Relaxed structures from a DFT study of gaseous Mo(PhEt); name: (ethylbenzene)molybdenum

They can include metastable forms and fragments. An ion may have rearranged or come apart. Learned potentials proposed many of the starting structures.

The neutral form of Mo(PhEt) (8 C, 10 H and 1 Mo atoms, singlet), relaxed in ωB97X-D3(BJ):
19
pbc="F F F"
Mo -1.102 1.395 1.171
C 0.764 -2.545 -0.431
C -0.092 -1.738 0.55
C -0.112 -0.264 0.219
C -1.107 0.271 -0.669
C -1.142 1.673 -0.967
C -0.166 2.552 -0.393
C 0.841 2.025 0.48
C 0.872 0.623 0.775
H 0.769 -3.617 -0.177
H 1.806 -2.186 -0.425
H 0.384 -2.438 -1.459
H 0.29 -1.875 1.577
H -1.126 -2.126 0.547
H -1.883 -0.389 -1.067
H -1.943 2.078 -1.591
H -0.219 3.628 -0.582
H 1.555 2.7 0.961
H 1.609 0.232 1.483

The cation of Mo(PhEt) (8 C, 10 H and 1 Mo atoms, charge +1, doublet), relaxed in ωB97X-D3(BJ):
19
pbc="F F F"
Mo -0.357 -1.061 0.736
C -0.638 1.615 1.54
C 0.024 1.894 0.179
C 0.254 0.555 -0.503
C 1.411 -0.208 -0.139
C 1.431 -1.625 -0.347
C 0.316 -2.277 -0.953
C -0.832 -1.519 -1.328
C -0.86 -0.102 -1.121
H -1.645 1.169 1.414
H 0.01 0.961 2.17
H -0.791 2.517 2.151
H -0.62 2.538 -0.437
H 0.979 2.422 0.316
H 2.237 0.268 0.394
H 2.277 -2.211 0.017
H 0.299 -3.366 -1.033
H -1.72 -2.024 -1.715
H -1.774 0.455 -1.34

The anion of Mo(PhEt) (8 C, 10 H and 1 Mo atoms, charge -1, doublet), relaxed in ωB97X-D3(BJ):
19
pbc="F F F"
Mo -1.105 1.391 1.184
C 0.765 -2.559 -0.423
C -0.083 -1.729 0.549
C -0.102 -0.259 0.207
C -1.101 0.27 -0.677
C -1.143 1.671 -0.972
C -0.169 2.552 -0.404
C 0.844 2.03 0.462
C 0.883 0.629 0.756
H 0.766 -3.631 -0.157
H 1.81 -2.206 -0.427
H 0.383 -2.462 -1.453
H 0.3 -1.856 1.577
H -1.119 -2.111 0.558
H -1.888 -0.391 -1.056
H -1.96 2.077 -1.577
H -0.244 3.631 -0.571
H 1.546 2.71 0.954
H 1.617 0.242 1.471
